Relaxed structures: Cmcm SrSn(111) on C2/c SrAl4O7(110)

3 cells of SrSn(111) on 3 of SrAl4O7(110), with [11-2] along [1-10]; the film is strained by +1.6% and −1.2% in the plane and +0.0% along its normal. The learned potential PET-MAD placed the film on the substrate, for up to three pairs of terminations. DFT then relaxed up to 6 Å on each side of the interface, with the rest of the substrate held and the rest of the film rigid, and the same atoms of each slab alone.

The strained slab of Cmcm SrSn(111) alone (24 Sn and 24 Sr atoms), relaxed in r2SCAN+rVV10:
48
Lattice="-1.8012 7.7044 0 -16.6023 0 0 0 0 24" pbc="T T F"
Sn -3.978 0.875 6.677
Sn -10.112 3.443 6.677
Sn -16.247 6.011 6.676
Sr -12.821 1.266 6.754
Sr -2.353 3.834 6.755
Sr -8.487 6.403 6.754
Sr -0.576 0.265 7.429
Sr -6.71 2.833 7.429
Sr -12.845 5.401 7.429
Sn -9.45 0.771 7.62
Sn -15.584 3.339 7.62
Sn -5.116 5.907 7.62
Sn -11.365 0.418 9.828
Sn -0.897 2.986 9.828
Sn -7.032 5.554 9.828
Sr -3.651 0.877 10.033
Sr -9.786 3.445 10.033
Sr -15.92 6.013 10.033
Sr -14.09 2.502 10.698
Sr -3.622 5.07 10.698
Sr -9.756 7.638 10.698
Sn -0.198 0.359 10.919
Sn -6.333 2.927 10.919
Sn -12.467 5.495 10.919
Sn -2.173 0.082 13.066
Sn -8.308 2.65 13.066
Sn -14.442 5.218 13.066
Sr -11.034 0.515 13.267
Sr -17.169 3.083 13.267
Sr -6.701 5.651 13.267
Sr -4.838 2.147 13.961
Sr -10.972 4.715 13.961
Sr -17.107 7.283 13.961
Sn -7.597 0.038 14.177
Sn -13.732 2.606 14.177
Sn -3.264 5.174 14.177
Sn -15.661 2.26 16.395
Sn -5.193 4.829 16.395
Sn -11.328 7.397 16.395
Sr -1.815 0.196 16.535
Sr -7.95 2.764 16.535
Sr -14.084 5.332 16.535
Sr -12.296 1.775 17.197
Sr -1.829 4.343 17.197
Sr -7.963 6.911 17.197
Sn -4.524 2.182 17.347
Sn -10.659 4.75 17.347
Sn -16.793 7.318 17.347
